Relaxed point defects in CsSn2BrCl4 (I4/mcm)

Each is one defect in a periodic cell, named by the atoms that it adds and removes. Nearby atoms may have rearranged, and its site needn't be the most stable one. Unless it was free, the lattice is the bulk crystal's, which may come from another functional.

One Cl vacancy (Br8Cl31Cs8Sn16, charge +1), loosely relaxed in r2SCAN+rVV10:
63
Lattice="-8.2724 -8.2724 0 8.2724 -8.2724 0 0 0 14.7742" pbc="T T T"
Sn -1.491 -13.903 0.024
Br -4.132 -12.409 0.009
Sn 1.487 -10.92 0.012
Br -8.27 -8.27 0.009
Cl -2.739 -6.878 1.846
Cl 1.351 -5.49 1.826
Cl -1.352 -2.788 1.827
Cl 1.392 -13.779 1.872
Cl -1.371 -11.019 1.871
Cl -5.521 -9.659 1.871
Cl 2.712 -9.696 1.932
Cl 5.518 -6.894 1.885
Cs -0.056 -8.21 3.63
Cs -4.071 -4.191 3.632
Cs -4.154 -12.388 3.668
Cs -8.249 -8.29 3.668
Cl 5.652 -9.772 5.429
Cl 2.635 -6.765 5.431
Cl -1.291 -13.7 5.509
Cl -2.834 -9.669 5.543
Cl -5.53 -6.976 5.544
Cl -1.261 -5.4 5.58
Cl 1.249 -2.889 5.641
Br 4.105 -12.426 7.269
Br -0.01 -8.304 7.269
Sn 5.728 -6.688 7.321
Sn 1.335 -5.642 7.274
Sn -1.493 -2.798 7.273
Sn 1.541 -14.014 7.419
Sn -1.605 -10.876 7.418
Br 8.255 -8.271 7.436
Sn -2.66 -6.798 7.379
Br 4.141 -4.157 7.437
Sn -5.687 -9.829 7.464
Sn 3.017 -9.403 7.791
Cl -1.37 -13.779 9.238
Cl -2.838 -9.579 9.231
Cl 5.294 -9.634 9.167
Cl 2.781 -7.123 9.164
Cl -5.44 -6.976 9.233
Cl -1.43 -5.568 9.245
Cl 1.349 -2.793 9.316
Cl 1.662 -10.747 9.394
Cs -0.04 -8.262 11.108
Cs 8.258 -8.273 11.112
Cs -4.119 -4.176 11.105
Cs 4.139 -4.153 11.114
Cl 1.381 -13.795 12.906
Cl -1.388 -11.031 12.906
Cl -5.5 -9.638 12.912
Cl -2.776 -6.916 12.908
Cl 5.514 -6.898 12.931
Cl 1.404 -5.535 12.879
Cl -1.396 -2.735 12.881
Cl 2.781 -9.629 12.955
Sn -1.482 -5.619 14.734
Sn -2.65 -9.77 14.769
Sn 5.622 -9.765 14.762
Br 0.004 -8.271 14.753
Sn -5.63 -6.785 14.769
Sn 2.645 -6.789 14.76
Br -4.131 -4.135 14.754
Sn 1.496 -2.643 14.771

One Cl vacancy (Br8Cl31Cs8Sn16, charge -1), loosely relaxed in r2SCAN+rVV10:
63
Lattice="-8.2724 -8.2724 0 8.2724 -8.2724 0 0 0 14.7742" pbc="T T T"
Sn 1.505 -10.869 0.046
Br 0.039 -8.213 0.008
Sn 2.681 -6.734 0.011
Sn 1.535 -2.613 0.03
Cl 1.401 -13.748 1.817
Cl -1.32 -10.978 1.823
Cl -2.757 -6.856 1.826
Cl 1.421 -5.439 1.846
Cl -1.329 -2.747 1.827
Cl -5.484 -9.619 1.884
Cl 5.551 -6.856 1.855
Cl 2.729 -9.644 1.955
Cs -0.019 -16.499 3.702
Cs -4.037 -12.41 3.737
Cs -0.076 -8.099 3.724
Cs -4.095 -4.164 3.657
Cl 5.75 -9.902 5.331
Cl -0.952 -13.484 5.44
Cl -2.333 -9.969 5.374
Cl -5.732 -6.671 5.369
Cl 2.614 -6.734 5.371
Cl -1.251 -5.189 5.364
Cl 1.336 -2.741 5.493
Sn -1.535 -3.222 7.039
Sn -0.888 -11.215 7.1
Sn 2.072 -10.124 7.073
Sn 1.141 -13.886 7.179
Br 4.104 -12.397 7.325
Sn 1.498 -5.589 7.31
Sn -5.626 -9.893 7.381
Br -8.212 -8.228 7.381
Br -0.021 -8.14 7.42
Br 4.045 -4.099 7.359
Sn 5.171 -7.486 7.841
Sn -3.131 -7.304 8.029
Cl 2.879 -6.885 9.224
Cl 1.398 -2.716 9.296
Cl -1.8 -14.225 9.402
Cl 1.436 -10.903 9.419
Cl 5.466 -9.457 9.413
Cl -5.359 -6.823 9.38
Cl -1.691 -5.74 9.434
Cl -2.849 -9.285 9.625
Cs -4.076 -12.289 11.017
Cs 4.124 -12.252 11.042
Cs -8.177 -8.266 11.048
Cs 0.116 -8.224 11.073
Cl 1.393 -13.734 12.908
Cl -1.308 -10.997 12.921
Cl -5.474 -9.615 12.942
Cl 5.524 -6.876 12.938
Cl -2.738 -6.85 12.915
Cl 1.443 -5.46 12.917
Cl -1.342 -2.722 12.916
Cl 2.808 -9.568 12.997
Sn -1.461 -13.872 14.749
Sn -2.603 -9.732 14.745
Sn -5.605 -6.741 14.735
Sn -1.475 -5.586 14.738
Br -4.084 -12.359 14.767
Br 4.161 -12.356 14.755
Sn 5.668 -9.737 14.773
Br -8.236 -8.238 14.766

One Br vacancy (Br7Cl32Cs8Sn16, charge +1), relaxed in r2SCAN+rVV10:
63
Lattice="-8.2724 -8.2724 0 8.2724 -8.2724 0 0 0 14.7742" pbc="T T T"
Sn -1.375 -13.704 0.001
Sn 1.474 -10.91 -0.001
Sn -5.436 -6.894 0.004
Sn 2.64 -6.789 0
Br 4.133 -4.135 -0.001
Cl -5.813 -9.575 1.746
Cl -1.313 -2.466 1.749
Cl 1.312 -14.071 1.762
Cl 5.802 -6.959 1.757
Cl -1.4 -10.998 1.854
Cl 2.727 -9.665 1.854
Cl -2.734 -6.876 1.853
Cl 1.392 -5.537 1.854
Cs 4.136 -12.406 3.701
Cs -0.003 -8.271 3.737
Cs 4.137 -4.137 3.701
Cs 8.269 -8.273 3.819
Cl -1.388 -13.767 5.528
Cl 1.384 -11.032 5.518
Cl -2.76 -9.657 5.519
Cl 5.496 -9.66 5.526
Cl -5.497 -6.885 5.525
Cl 2.759 -6.889 5.517
Cl -1.387 -5.511 5.517
Cl 1.389 -2.776 5.524
Sn 1.501 -13.897 7.386
Sn -1.488 -10.921 7.386
Sn -5.622 -9.773 7.384
Sn 2.648 -9.761 7.385
Br -0.001 -8.272 7.385
Sn -2.651 -6.782 7.385
Sn 5.622 -6.771 7.388
Sn 1.487 -5.623 7.384
Br -4.137 -4.136 7.386
Br 4.136 -4.136 7.386
Sn -1.501 -2.648 7.386
Br 0 0 7.385
Cl -1.389 -13.768 9.248
Cl 5.496 -9.66 9.246
Cl -5.496 -6.886 9.246
Cl 1.387 -2.778 9.243
Cl 1.384 -11.031 9.253
Cl -2.76 -9.655 9.253
Cl 2.758 -6.887 9.253
Cl -1.386 -5.511 9.253
Cs -0.001 -8.271 11.032
Cs 0 -0.002 10.951
Cs 4.133 -12.409 11.069
Cs 4.135 -4.135 11.069
Cl -1.396 -11.003 12.913
Cl 2.727 -9.666 12.916
Cl -2.734 -6.875 12.913
Cl 1.394 -5.541 12.914
Cl 1.303 -14.079 13.02
Cl -5.802 -9.587 13.006
Cl 5.808 -6.966 13.02
Cl -1.32 -2.474 13.005
Br 4.131 -12.407 14.771
Sn -2.646 -9.753 14.766
Sn 5.431 -9.651 14.763
Br -0.003 -8.27 14.771
Sn -1.485 -5.627 14.768
Sn 1.375 -2.839 14.763

One Br vacancy (Br7Cl32Cs8Sn16, charge -1), loosely relaxed in r2SCAN+rVV10:
63
Lattice="-8.2724 -8.2724 0 8.2724 -8.2724 0 0 0 14.7742" pbc="T T T"
Br 4.104 -4.115 0
Cl 1.271 -13.875 1.922
Cl -1.363 -11.04 1.882
Cl 2.735 -9.651 1.885
Cl -5.572 -9.493 1.944
Cl -2.776 -6.903 1.883
Cl 1.353 -5.512 1.883
Cl -1.25 -2.699 1.926
Cl 5.539 -7.024 1.964
Cs 4.142 -12.392 3.612
Cs 4.133 -4.136 3.608
Cs -0.007 -8.272 3.678
Cs 8.263 -8.276 3.753
Cl -1.39 -13.77 5.534
Cl 1.379 -11.036 5.527
Cl -2.77 -9.651 5.526
Cl 5.5 -9.661 5.535
Cl -5.503 -6.878 5.531
Cl 2.763 -6.892 5.525
Cl -1.385 -5.502 5.526
Cl 1.389 -2.771 5.533
Sn 1.501 -13.89 7.386
Br 4.134 -12.405 7.385
Sn -1.505 -10.908 7.385
Sn -5.62 -9.774 7.384
Sn 2.636 -9.77 7.385
Br -0.004 -8.27 7.385
Br 8.272 -8.27 7.386
Sn -2.644 -6.767 7.384
Sn 5.618 -6.765 7.385
Sn 1.5 -5.634 7.384
Br 4.134 -4.135 7.385
Sn -1.501 -2.652 7.385
Cl -1.39 -13.769 9.236
Cl 1.379 -11.036 9.244
Cl -2.77 -9.65 9.243
Cl 5.501 -9.661 9.237
Cl -5.504 -6.879 9.24
Cl 2.763 -6.892 9.243
Cl -1.385 -5.502 9.243
Cl 1.388 -2.77 9.236
Cs 8.261 -8.277 11.018
Cs -0.006 -8.27 11.091
Cs 4.14 -12.395 11.158
Cs 4.131 -4.134 11.161
Cl 1.266 -13.874 12.85
Cl -5.572 -9.493 12.823
Cl 5.542 -7.014 12.805
Cl -1.246 -2.705 12.842
Cl -1.364 -11.038 12.885
Cl 2.737 -9.649 12.882
Cl -2.772 -6.903 12.885
Cl 1.352 -5.513 12.887
Sn -1.18 -14.444 14.772
Sn 1.564 -10.909 14.769
Sn -2.641 -9.884 14.771
Sn 6.079 -9.438 14.77
Br -0.008 -8.269 14.769
Sn -5.888 -6.993 14.773
Sn 2.637 -6.673 14.772
Sn -1.589 -5.633 14.772
Br -4.177 -4.195 14.771
Sn 1.204 -2.189 14.77

One Cs vacancy (Br8Cl32Cs7Sn16, charge -1), relaxed in r2SCAN+rVV10:
63
Lattice="-8.2724 -8.2724 0 8.2724 -8.2724 0 0 0 14.7742" pbc="T T T"
Sn -1.529 -13.959 0.053
Sn 5.67 -9.814 0.053
Sn -5.689 -6.75 0.056
Sn 1.534 -2.602 0.053
Br 8.27 -8.273 0.174
Cl 1.366 -13.645 1.827
Cl -1.409 -11.003 1.842
Cl 2.724 -9.68 1.842
Cl -5.377 -9.647 1.828
Cl -2.73 -6.87 1.842
Cl 5.372 -6.905 1.825
Cl 1.408 -5.548 1.843
Cl -1.375 -2.905 1.827
Cs -0.003 -8.275 3.685
Cs -4.137 -4.138 3.686
Cs 4.136 -4.141 3.685
Cl -1.371 -13.642 5.545
Cl 1.412 -10.999 5.525
Cl -2.727 -9.682 5.53
Cl 5.38 -9.644 5.548
Cl -5.364 -6.904 5.549
Cl 2.73 -6.872 5.53
Cl -1.407 -5.547 5.524
Cl 1.378 -2.898 5.546
Br -8.268 -8.272 7.198
Sn 1.539 -13.952 7.322
Sn -5.663 -9.814 7.322
Sn 5.69 -6.746 7.319
Sn -1.521 -2.59 7.322
Sn -1.467 -10.938 7.406
Sn 2.664 -9.747 7.403
Br 0.002 -8.275 7.389
Sn -2.66 -6.798 7.402
Sn 1.474 -5.615 7.406
Br -4.132 -4.137 7.432
Br 4.137 -4.138 7.43
Cl -1.352 -13.81 9.239
Cl 5.549 -9.627 9.241
Cl -5.538 -6.919 9.242
Cl 1.359 -2.731 9.241
Cl 1.374 -11.035 9.258
Cl -2.757 -9.651 9.262
Cl 2.76 -6.901 9.261
Cl -1.371 -5.511 9.259
Cs -0.002 -8.273 11.074
Cs -4.135 -4.138 11.074
Cs 4.138 -4.141 11.075
Cs 0 -0.003 11.074
Cl 1.353 -13.818 12.907
Cl -1.374 -11.036 12.886
Cl -5.543 -9.628 12.907
Cl 2.758 -9.649 12.884
Cl -2.763 -6.902 12.885
Cl 5.543 -6.921 12.905
Cl 1.372 -5.514 12.885
Cl -1.361 -2.736 12.907
Sn 1.469 -10.936 14.74
Sn -2.665 -9.75 14.74
Sn 2.658 -6.805 14.739
Sn -1.478 -5.612 14.74
Br -4.139 -4.138 14.716
Br 4.134 -4.137 14.713
Br -0.001 -8.274 14.756

One Sn vacancy (Br8Cl32Cs8Sn15, charge -2), relaxed in r2SCAN+rVV10:
63
Lattice="-8.2724 -8.2724 0 8.2724 -8.2724 0 0 0 14.7742" pbc="T T T"
Sn 2.595 -7.142 0.004
Cl 1.417 -13.892 1.913
Cl -1.479 -10.989 1.911
Cl -5.618 -9.748 1.898
Cl 3.105 -9.301 1.921
Cl -2.715 -6.849 1.924
Cl 5.675 -6.729 1.874
Cl 1.394 -5.527 1.897
Cl -1.391 -2.756 1.892
Cs 4.091 -12.315 3.563
Cs 0.095 -8.315 3.562
Cs 4.091 -4.171 3.622
Cs -0.046 -0.051 3.619
Cl -1.382 -13.789 5.534
Cl 1.375 -11.034 5.542
Cl -2.759 -9.652 5.531
Cl -5.52 -6.899 5.53
Cl 2.758 -6.907 5.549
Cl -1.38 -5.515 5.531
Cl 1.369 -2.769 5.546
Cl 5.497 -9.652 5.551
Sn 1.49 -13.93 7.384
Sn -1.515 -10.914 7.385
Sn -5.636 -9.772 7.385
Sn 2.645 -9.767 7.386
Br -0.003 -8.275 7.385
Sn -2.634 -6.771 7.384
Sn 5.63 -6.774 7.385
Sn 1.471 -5.652 7.384
Br -4.141 -4.144 7.385
Br 4.132 -4.139 7.386
Sn -1.518 -2.666 7.385
Br -0.005 -0.005 7.385
Cl -1.383 -13.789 9.235
Cl 1.375 -11.033 9.23
Cl -2.759 -9.653 9.241
Cl 5.497 -9.651 9.219
Cl -5.52 -6.901 9.238
Cl 2.759 -6.909 9.218
Cl -1.381 -5.515 9.239
Cl 1.369 -2.767 9.224
Cs 4.091 -4.174 11.149
Cs -0.044 -0.048 11.149
Cs 4.091 -12.32 11.205
Cs 0.098 -8.313 11.209
Cl 3.114 -9.309 12.847
Cl -2.716 -6.85 12.845
Cl 1.418 -13.891 12.857
Cl -1.478 -10.989 12.858
Cl -5.617 -9.746 12.87
Cl 5.676 -6.731 12.895
Cl 1.39 -5.522 12.877
Cl -1.394 -2.753 12.872
Sn -1.345 -13.77 14.771
Br 4.149 -12.376 14.771
Br -4.128 -12.339 14.771
Sn -2.747 -9.837 14.771
Sn 5.266 -9.816 14.763
Br -8.215 -8.26 14.771
Br 0.035 -8.255 14.771
Sn -5.708 -6.895 14.772
Sn -1.483 -5.602 14.771
Sn 1.364 -2.796 14.77

One interstitial Cl atom (Br8Cl33Cs8Sn16, charge +1), relaxed in r2SCAN+rVV10:
65
Lattice="-8.2724 -8.2724 0 8.2724 -8.2724 0 0 0 14.7742" pbc="T T T"
Br 0.048 -0.063 0.014
Sn -1.392 -14.012 0.071
Br -4.044 -12.427 0.08
Sn 1.477 -10.756 0.07
Br 0.092 -8.242 0.091
Sn -5.671 -6.773 0.051
Sn -1.441 -5.409 0.117
Sn 1.638 -2.825 0.102
Cl 1.361 -5.326 1.791
Cl -1.301 -2.94 1.763
Cl 1.334 -13.835 1.879
Cl 2.833 -9.634 1.916
Cl 5.628 -6.94 1.939
Cl -2.626 -6.721 1.94
Cl -1.346 -11.107 1.96
Cl -5.55 -9.797 1.98
Cs 0.021 -7.978 3.72
Cs -4.132 -4.156 3.707
Cs 0.032 -0.146 3.745
Cs -4.037 -12.433 3.77
Cl 0.034 -11.299 3.779
Cl 5.623 -9.812 5.516
Cl -5.567 -6.952 5.545
Cl 2.685 -6.737 5.512
Cl -1.258 -13.891 5.614
Cl 1.433 -11.371 5.59
Cl -2.798 -9.644 5.57
Cl -1.29 -5.354 5.685
Cl 1.356 -2.966 5.718
Br 0.001 -8.311 7.341
Sn 1.5 -5.449 7.347
Sn 1.476 -14.02 7.419
Sn -1.442 -10.793 7.398
Sn 5.728 -6.806 7.442
Br -4.158 -4.195 7.422
Sn -1.532 -2.812 7.393
Sn -5.564 -9.789 7.549
Sn -2.682 -6.774 7.482
Br 4.183 -4.216 7.492
Br 0.008 -0.113 7.491
Sn 2.924 -9.4 7.807
Cl -2.786 -9.597 9.243
Cl 2.814 -7.107 9.235
Cl -1.327 -13.884 9.329
Cl 5.284 -9.664 9.253
Cl -5.41 -7.075 9.25
Cl 1.599 -10.766 9.445
Cl -1.454 -5.568 9.362
Cl 1.517 -2.783 9.429
Cs -4.003 -12.488 11.13
Cs 0.034 -8.168 11.123
Cs -4.183 -4.238 11.129
Cs 0.05 -0.072 11.134
Cl -1.521 -10.744 12.836
Cl -1.454 -2.75 12.838
Cl 1.375 -13.848 12.942
Cl 1.539 -5.535 12.878
Cl -5.208 -9.641 13.007
Cl 2.868 -9.57 13.013
Cl -2.745 -7.075 13.013
Cl 5.515 -7.022 13.01
Sn -2.865 -9.367 14.454
Sn 5.616 -9.771 14.716
Sn 2.741 -6.763 14.762
Br -4.124 -4.186 14.755

One interstitial Cl atom (Br8Cl33Cs8Sn16, charge -1), relaxed in r2SCAN+rVV10:
65
Lattice="-8.2724 -8.2724 0 8.2724 -8.2724 0 0 0 14.7742" pbc="T T T"
Br 4.013 -12.498 0.044
Sn 1.451 -11.035 0.049
Sn -1.307 -13.8 0.1
Sn 1.344 -2.855 0.146
Sn -2.687 -9.747 0.187
Br 8.189 -8.294 0.173
Br 4.107 -4.214 0.176
Sn 5.616 -9.513 0.255
Sn -5.529 -6.822 0.302
Sn 2.947 -6.819 0.25
Cl -3.144 -7.161 1.916
Cl -1.374 -11.084 2.021
Cl -5.679 -9.812 1.968
Cl 2.607 -9.753 1.961
Cl 1.458 -5.656 2.007
Cl -1.488 -2.693 2.024
Cl 1.279 -13.723 2.077
Cl 5.622 -6.795 2.068
Cs -0.093 -8.295 3.63
Cs -4.172 -4.175 3.669
Cs 8.263 -8.273 3.792
Cs 4.133 -4.15 3.785
Cl -1.477 -5.602 5.277
Cl 1.378 -11.023 5.47
Cl 5.416 -9.571 5.547
Cl 2.833 -6.999 5.531
Cl -1.4 -13.808 5.576
Cl -2.801 -9.663 5.554
Cl -5.521 -6.933 5.559
Cl 1.407 -2.733 5.552
Sn -2.671 -6.805 7.158
Br 4.111 -12.418 7.343
Sn 2.648 -9.771 7.296
Br -0.011 -8.298 7.327
Sn 1.503 -5.661 7.338
Sn 1.477 -13.902 7.415
Sn -1.494 -10.936 7.407
Sn -5.632 -9.775 7.436
Sn 5.622 -6.794 7.428
Br 4.134 -4.15 7.445
Sn -1.506 -2.637 7.353
Br 8.262 -8.273 7.451
Cl -1.256 -5.384 8.753
Cl 1.344 -11.083 9.167
Cl 1.331 -2.805 9.235
Cl -1.364 -13.772 9.277
Cl -2.734 -9.702 9.279
Cl 5.546 -9.735 9.278
Cl -5.563 -6.874 9.286
Cl 2.684 -6.883 9.26
Cs 4.001 -12.413 11.123
Cs 0.04 -8.455 11.092
Cs 8.254 -8.277 11.181
Cs 4.118 -4.178 11.161
Cl -1.212 -5.437 11.805
Cl -1.472 -11.148 13.027
Cl -5.756 -9.902 13.02
Cl 2.697 -9.705 12.999
Cl 5.592 -6.824 13.033
Cl 1.249 -13.839 13.072
Cl 1.687 -5.76 13.104
Cl -1.585 -2.508 13.117
Cl -3.384 -7.344 13.154
Sn -1.593 -5.748 14.242
Br -0.198 -8.323 14.74

One interstitial Br atom (Br9Cl32Cs8Sn16, charge +1), relaxed in r2SCAN+rVV10:
65
Lattice="-8.2724 -8.2724 0 8.2724 -8.2724 0 0 0 14.7742" pbc="T T T"
Sn -1.323 -13.966 0.006
Sn 1.316 -10.982 0.096
Sn -1.56 -5.607 0.084
Br -4.077 -4.146 0.115
Cl 1.254 -13.688 1.713
Cl -1.151 -11.108 1.688
Cl -5.391 -9.718 1.744
Br -0.872 -2.28 1.729
Cl 1.498 -5.418 1.757
Cl 2.582 -9.752 1.901
Cl -2.767 -6.978 1.85
Cl 5.687 -6.793 1.874
Cl -1.159 -3.907 3.208
Cs -4.059 -12.379 3.681
Cs -0.017 -8.222 3.701
Cs 0.153 -16.278 3.825
Cs 3.809 -12.42 3.786
Cl -2.749 -9.629 5.5
Cl 5.492 -9.588 5.457
Cl 2.733 -6.847 5.476
Cl -1.526 -5.602 5.519
Cl 1.395 -2.706 5.478
Cl -1.36 -13.701 5.576
Cl 1.241 -10.989 5.583
Cl -5.488 -6.87 5.611
Sn 1.49 -5.576 7.337
Sn -1.575 -2.617 7.317
Br -0.015 -16.518 7.399
Br -4.154 -12.381 7.359
Br 4.084 -12.346 7.387
Sn -1.478 -10.858 7.379
Sn -5.614 -9.792 7.381
Sn 2.598 -9.715 7.414
Br -0.042 -8.224 7.385
Sn 5.633 -6.785 7.398
Sn 1.447 -13.891 7.459
Sn -2.732 -6.818 7.462
Cl -2.791 -9.583 9.247
Cl 5.463 -9.592 9.183
Cl 2.748 -6.86 9.199
Cl -1.441 -5.481 9.249
Cl 1.375 -2.787 9.23
Cl -1.382 -13.81 9.28
Cl 1.356 -10.964 9.294
Cl -5.508 -6.888 9.272
Cs -4.084 -12.405 10.981
Cs 4.082 -12.444 11.013
Cs -8.191 -8.321 11.016
Cs -0.005 -8.178 11.015
Cl -1.703 -2.523 12.679
Cl -1.296 -10.971 12.784
Cl 2.901 -9.64 12.822
Cl -5.221 -9.52 12.842
Cl 5.52 -7.089 12.827
Cl 1.483 -13.892 12.862
Cl 1.474 -5.524 12.86
Cl -2.777 -6.884 12.984
Sn 5.139 -9.396 14.201
Sn -2.597 -9.766 14.623
Sn 1.774 -2.683 14.59
Br -3.978 -12.427 14.658
Br 0.079 -8.233 14.713
Sn 2.636 -6.773 14.736
Sn -5.482 -6.75 14.726
Br 0.024 -0.1 14.768

One interstitial Br atom (Br9Cl32Cs8Sn16, charge -1), relaxed in r2SCAN+rVV10:
65
Lattice="-8.2724 -8.2724 0 8.2724 -8.2724 0 0 0 14.7742" pbc="T T T"
Sn -1.215 -13.903 0.049
Br 4.02 -12.503 0.039
Sn 1.465 -11.032 0.015
Br -0.179 -8.294 0.021
Sn 1.466 -2.942 0.105
Sn -2.649 -9.764 0.173
Br 8.164 -8.267 0.18
Br 4.074 -4.207 0.173
Sn 5.599 -9.513 0.35
Sn 2.967 -6.896 0.347
Sn -5.439 -6.847 0.338
Cl -1.361 -11.085 1.998
Cl -5.72 -9.838 1.958
Cl 2.553 -9.791 2.011
Cl -3.248 -7.121 1.985
Cl 1.396 -5.606 1.988
Cl -1.4 -2.794 1.976
Cl 1.342 -13.789 2.066
Cl 5.665 -6.735 2.1
Cs -0.144 -8.278 3.624
Cs -4.165 -4.167 3.65
Cs 4.121 -4.153 3.767
Cs -0.025 -0.03 3.773
Cl -1.427 -5.528 5.305
Cl 1.336 -11.034 5.495
Cl -2.803 -9.713 5.54
Cl 5.42 -9.605 5.52
Cl 2.773 -6.986 5.52
Cl -5.583 -6.922 5.537
Cl 1.374 -2.759 5.537
Cl -1.402 -13.808 5.607
Sn -2.713 -6.799 7.126
Br 4.074 -12.422 7.328
Sn 2.593 -9.777 7.331
Br -0.041 -8.308 7.337
Sn 1.45 -5.688 7.331
Sn -1.556 -2.676 7.326
Sn 1.457 -13.926 7.42
Sn -1.527 -10.948 7.421
Sn -5.675 -9.823 7.446
Br 4.109 -4.166 7.439
Br 8.235 -8.289 7.45
Sn 5.617 -6.807 7.451
Cl -1.387 -5.48 8.833
Cl 1.337 -11.062 9.222
Cl 1.3 -2.834 9.248
Cl -1.409 -13.804 9.312
Cl 5.515 -9.758 9.255
Cl -2.781 -9.661 9.26
Cl -5.518 -6.903 9.253
Cl 2.638 -6.891 9.26
Cs 4.037 -12.412 11.133
Cs -0.014 -8.381 11.116
Cs 4.11 -4.168 11.2
Cs -0.007 -0.012 11.22
Cl -0.904 -5.108 11.812
Br -3.213 -7.287 12.934
Cl 1.237 -13.831 13.033
Cl -1.485 -11.071 12.989
Cl -5.702 -9.857 13.013
Cl 2.737 -9.65 13.035
Cl 5.555 -6.862 13.06
Cl 1.821 -5.948 13.087
Cl -1.749 -2.366 13.087
Sn -1.401 -5.59 14.181

One interstitial Cs atom (Br8Cl32Cs9Sn16, charge +1), loosely relaxed in r2SCAN+rVV10:
65
Lattice="-8.2724 -8.2724 0 8.2724 -8.2724 0 0 0 14.7742" pbc="T T T"
Cl 1.367 -5.501 1.717
Cl -1.371 -2.771 1.712
Cl -5.911 -10.045 1.802
Cl 2.828 -9.58 1.783
Cl 5.445 -6.967 1.782
Cl -2.368 -6.499 1.805
Cl 1.512 -13.923 1.886
Cl -1.524 -10.887 1.892
Cs 4.137 -12.215 3.693
Cs -4.132 -8.283 3.683
Cs 0.196 -8.272 3.695
Cs 8.079 -8.276 3.692
Cs 4.137 -4.332 3.694
Cl -1.511 -5.651 5.501
Cl 1.523 -2.62 5.499
Cl -2.368 -10.032 5.593
Cl 5.447 -9.584 5.604
Cl 2.833 -6.968 5.606
Cl -5.897 -6.514 5.581
Cl -1.366 -13.776 5.668
Cl 1.37 -11.043 5.669
Br 0.012 -8.261 7.443
Sn 1.534 -5.668 7.431
Br -4.125 -4.13 7.439
Br 4.131 -4.147 7.442
Sn -1.523 -2.611 7.43
Br -0.004 -0.013 7.438
Sn -5.625 -9.765 7.506
Sn 2.686 -9.76 7.489
Sn -2.62 -6.798 7.505
Sn 5.605 -6.802 7.488
Sn 1.338 -13.747 7.646
Sn -1.325 -11.082 7.652
Cl -2.719 -9.684 9.324
Cl 5.513 -9.649 9.297
Cl -5.54 -6.873 9.315
Cl 2.768 -6.903 9.298
Cl -1.348 -5.488 9.264
Cl 1.354 -2.786 9.263
Cl -1.43 -13.839 9.409
Cl 1.434 -10.981 9.41
Cs -4.136 -12.396 11.082
Cs -8.255 -8.272 11.081
Cs -0.012 -8.273 11.084
Cs -4.136 -4.156 11.08
Cl -1.436 -2.704 12.746
Cl -5.543 -9.679 12.842
Cl -2.731 -6.869 12.845
Cl 1.433 -5.567 12.75
Cl 1.351 -13.759 12.896
Cl -1.353 -11.058 12.899
Cl 2.761 -9.643 12.864
Cl 5.51 -6.902 12.863
Sn -1.329 -5.469 14.511
Sn 1.323 -2.802 14.507
Sn -1.53 -13.938 14.73
Br -4.123 -12.417 14.72
Br 4.121 -12.402 14.717
Sn 1.528 -10.878 14.731
Sn -2.659 -9.777 14.654
Sn 5.613 -9.729 14.668
Br 0.006 -8.279 14.722
Br 8.262 -8.266 14.717
Sn -5.618 -6.764 14.655
Sn 2.658 -6.81 14.673

One interstitial Sn atom (Br8Cl32Cs8Sn17, charge +4), loosely relaxed in r2SCAN+rVV10:
65
Lattice="-8.2724 -8.2724 0 8.2724 -8.2724 0 0 0 14.7742" pbc="T T T"
Br 4.084 -12.402 0.008
Br -4.108 -12.254 0.027
Br -0.084 -8.26 0.012
Sn 2.862 -7.116 0.142
Cl 2.838 -9.427 1.692
Cl 5.283 -6.987 1.677
Cl 1.292 -13.702 1.831
Cl 1.496 -5.59 1.757
Cl -1.289 -2.842 1.818
Cl -5.562 -9.565 2.207
Cl -2.827 -6.823 2.21
Cl -2.188 -10.187 2.273
Sn -3.76 -8.63 3.414
Cs 4.181 -12.175 3.71
Cs 8.048 -8.317 3.704
Cs 0.306 -8.143 3.778
Cs 4.048 -4.442 3.783
Cl -5.179 -7.224 4.746
Cl 1.528 -10.901 5.443
Cl -2.859 -9.551 5.404
Cl -1.493 -13.944 5.451
Cl -1.395 -5.596 5.54
Cl 1.467 -2.748 5.537
Cl 5.392 -9.52 5.7
Cl 2.983 -7.115 5.729
Sn 2.78 -9.714 7.27
Sn 5.584 -6.928 7.271
Br -4.088 -12.425 7.405
Br -8.183 -8.293 7.362
Br 0.007 -8.323 7.403
Br -4.115 -4.215 7.362
Sn -5.663 -9.874 7.486
Sn -2.546 -6.738 7.486
Sn 1.539 -5.661 7.525
Sn -1.444 -2.707 7.474
Sn 1.333 -13.77 7.743
Sn -1.215 -11.167 7.752
Cl 1.219 -11.298 9.148
Cl -1.096 -13.637 9.151
Cl -1.234 -5.429 9.247
Cl 1.3 -2.914 9.25
Cl 5.604 -9.736 9.318
Cl 2.777 -6.922 9.346
Cl -2.514 -9.898 9.452
Cl -5.703 -6.708 9.518
Cs 0.13 -8.286 11.034
Cs 4.163 -4.294 11.025
Cs -4.08 -4.086 11.061
Cs -0.04 -0.067 11.063
Cl -5.529 -9.835 12.714
Cl -2.595 -6.843 12.705
Cl -1.474 -10.939 12.798
Cl 1.23 -13.623 12.913
Cl 2.765 -9.654 12.854
Cl 5.5 -6.93 12.85
Cl 1.192 -5.307 12.954
Cl -1.175 -2.967 12.958
Sn -3.004 -9.53 14.158
Sn -1.12 -5.648 14.435
Sn 1.507 -3.075 14.47
Sn -1.485 -13.997 14.655
Sn 1.546 -10.948 14.651
Sn -5.782 -6.604 14.729
Br 0.004 -16.505 14.771
Sn 5.762 -9.879 14.766
